Relaxed point defects in HgBe7Te8 (Pm)

Each is one defect in a periodic cell, named by the atoms that it adds and removes. Nearby atoms may have rearranged, and its site needn't be the most stable one. Unless it was free, the lattice is the bulk crystal's, which may come from another functional.

One interstitial H atom (Be28HHg4Te32, charge +1), loosely relaxed in r2SCAN+rVV10:
65
Lattice="7.0252 -8.0655 0.0159 7.0252 8.0655 0.0159 0.0068 0 13.4416" pbc="T T T"
Hg 7.005 7.96 0.13
Hg 7.031 -4.085 0.176
Hg 7.221 4.03 0.232
Hg 7.411 -0.331 0.363
Te 3.503 -2.004 2.493
Te 10.53 -2.002 2.505
Te 3.489 2.033 2.483
Te 10.534 2.025 2.506
Te 14.029 0.006 2.841
Te 7 -4.017 2.86
Te 6.979 0.016 2.949
Te 7.001 4.035 2.889
Be 9.392 -4.015 3.427
Be 2.362 0.009 3.405
Be 9.407 4.041 3.436
Be 5.786 -6.047 3.503
Be 5.756 -2.027 3.536
Be 9.409 0.015 3.454
Be 5.736 2.052 3.516
Be 5.78 6.076 3.507
Te 9.37 -4.02 5.891
Te 2.344 0.008 5.872
Te 9.385 0.01 5.911
Te 9.387 4.044 5.896
Te 5.829 -6.048 5.95
Te 5.82 -2.015 5.974
Te 5.815 2.023 5.961
Te 5.825 6.057 5.95
Be 7.032 -4.031 6.739
Be 3.488 -1.999 6.724
Be 10.522 -2.014 6.732
Be 0.008 0.004 6.723
Be 7.034 0.007 6.737
Be 3.475 2.027 6.71
Be 10.528 2.031 6.73
Be 7.04 4.044 6.719
Te 3.468 2.032 9.148
Te 7.034 -4.023 9.203
Te 3.491 -1.994 9.164
Te 10.512 -2.012 9.168
Te 0.014 0.005 9.191
Te 7.031 0.027 9.205
Te 10.521 2.034 9.164
Te 7.049 4.057 9.179
Be 5.824 -6.04 9.932
Be 5.827 -2.003 9.928
Be 5.803 2.07 9.879
Be 5.822 6.054 9.926
Be 9.367 -4.016 10.025
Be 2.349 0.016 10.022
Be 9.378 0.017 9.973
Be 9.387 4.049 10.005
H 5.676 0.285 12.291
Te 5.662 2.036 12.323
Te 5.691 5.887 12.348
Te 5.707 -6.081 12.352
Te 5.687 -1.993 12.361
Te 9.657 0.025 12.432
Te 9.521 -4 12.488
Te 2.506 0.025 12.484
Te 9.629 4.044 12.462
Be 3.536 -1.971 13.418
Be 10.585 -2.029 13.424
Be 10.609 2.045 13.432
Be 3.482 2.059 13.404

One interstitial H atom (Be28HHg4Te32, charge -1), loosely relaxed in r2SCAN+rVV10:
65
Lattice="7.0252 -8.0655 0.0159 7.0252 8.0655 0.0159 0.0068 0 13.4416" pbc="T T T"
Hg 0.014 -0.015 0.143
Hg 7.032 3.949 0.132
Hg 7.031 -4.056 0.275
Hg 7.078 -0.112 0.271
Te 3.51 1.91 2.374
Te 3.522 -2.027 2.49
Te 10.65 -1.997 2.474
Te 10.534 1.977 2.501
Te 7.053 -7.969 2.847
Te 7.086 4.128 2.82
Te 7.035 -4.018 2.927
Te 7.031 0.016 2.926
Be 9.389 -0.071 3.402
Be 2.397 -0.018 3.406
Be 9.448 4.009 3.416
Be 5.774 -5.973 3.487
Be 5.826 -2.021 3.468
Be 5.889 6.156 3.459
Be 10.311 -4.108 3.684
Be 5.337 2.748 3.756
H 4.596 3.88 4.241
Te 5.825 -2.02 5.95
Te 2.378 0.004 5.887
Te 9.399 -0.029 5.895
Te 9.396 4.017 5.898
Te 5.855 6.059 5.942
Te 5.823 -6.057 5.961
Te 9.381 -4.048 5.959
Te 5.839 2.013 6.014
Be 7.018 -4.035 6.734
Be 3.506 -2.023 6.726
Be 0.025 -0.001 6.724
Be 7.057 -0.025 6.726
Be 10.524 1.994 6.745
Be 10.544 -2.033 6.761
Be 3.512 2.023 6.792
Be 7.048 4.035 6.753
Te 7.044 -4.039 9.202
Te 3.5 -2.031 9.169
Te 10.534 -2.026 9.197
Te 0.022 0 9.19
Te 7.055 -0.007 9.198
Te 3.496 2 9.213
Te 10.523 2.006 9.188
Te 7.054 4.034 9.215
Be 5.829 -6.051 9.964
Be 5.834 -2.02 9.958
Be 2.357 -0.021 10.032
Be 9.391 -0.011 10.047
Be 5.841 2.01 9.966
Be 5.838 6.05 9.965
Be 9.381 -4.036 10.059
Be 9.39 4.024 10.052
Te 5.686 -6.045 12.363
Te 5.69 -2.055 12.354
Te 5.705 1.919 12.359
Te 5.692 6.02 12.361
Te 9.529 -4.042 12.502
Te 2.524 -0.033 12.472
Te 9.553 -0.016 12.493
Te 9.561 4.019 12.502
Be 3.543 2.004 13.33
Be 3.553 -2.03 13.405
Be 10.577 -2.032 13.402
Be 10.568 1.997 13.417

One interstitial H atom (Be28HHg4Te32, atomic moments summing to 0.7 μB), loosely relaxed in r2SCAN+rVV10:
65
Lattice="7.0252 -8.0655 0.0159 7.0252 8.0655 0.0159 0.0068 0 13.4416" pbc="T T T"
Be 10.559 -2.009 0.114
Hg 0.035 0.01 0.124
Hg 7.062 4.014 0.14
Hg 7.049 -4.006 0.152
Hg 7.05 -0.032 0.15
Te 3.544 -2.012 2.498
Te 3.554 2.017 2.506
Te 10.577 2.024 2.524
Te 10.59 -2.013 2.583
Te 7.051 -4.025 2.842
Te 0.03 0.006 2.812
Te 7.051 -0.003 2.839
Te 7.056 4.03 2.828
Be 2.411 0.005 3.418
Be 9.437 4.037 3.434
Be 5.837 -6.044 3.51
Be 9.437 -4.037 3.456
Be 5.824 -2.013 3.507
Be 9.436 0.011 3.456
Be 5.837 2.016 3.511
Be 5.856 6.051 3.517
Te 9.415 -4.049 5.909
Te 5.851 -2.018 5.945
Te 2.383 0.004 5.875
Te 9.416 0.014 5.909
Te 9.409 4.028 5.891
Te 5.865 -6.048 5.951
Te 5.865 2.013 5.953
Te 5.881 6.047 5.955
Be 7.069 -4.027 6.733
Be 3.507 -2.016 6.708
Be 10.555 -2.016 6.693
Be 0.047 0.008 6.737
Be 7.07 -0.008 6.732
Be 3.545 1.987 6.777
Be 10.569 2.047 6.791
Be 7.073 4.023 6.754
Te 3.426 -2.017 9.136
Te 10.674 -2.018 9.102
Te 6.999 -4.001 9.186
Te 0.051 0.026 9.201
Te 7 -0.038 9.184
Te 3.505 2.023 9.172
Te 10.529 2.005 9.186
Te 7.077 3.999 9.218
Be 5.798 -6.028 9.908
Be 5.718 -2.019 9.868
Be 5.799 1.988 9.91
Be 2.409 0.041 9.964
Be 9.435 3.991 9.98
Be 5.911 6.045 9.953
Be 8.984 -3.195 10.364
Be 8.985 -0.838 10.363
H 8.373 -2.016 10.929
Te 5.691 -6.04 12.342
Te 5.644 -2.021 12.322
Te 5.689 2.001 12.344
Te 5.676 6.043 12.369
Te 2.559 0.004 12.459
Te 9.584 4.032 12.476
Te 9.616 -4.017 12.577
Te 9.617 -0.008 12.576
Be 3.514 -2.011 13.436
Be 3.55 1.997 13.44
Be 10.578 2.047 13.457
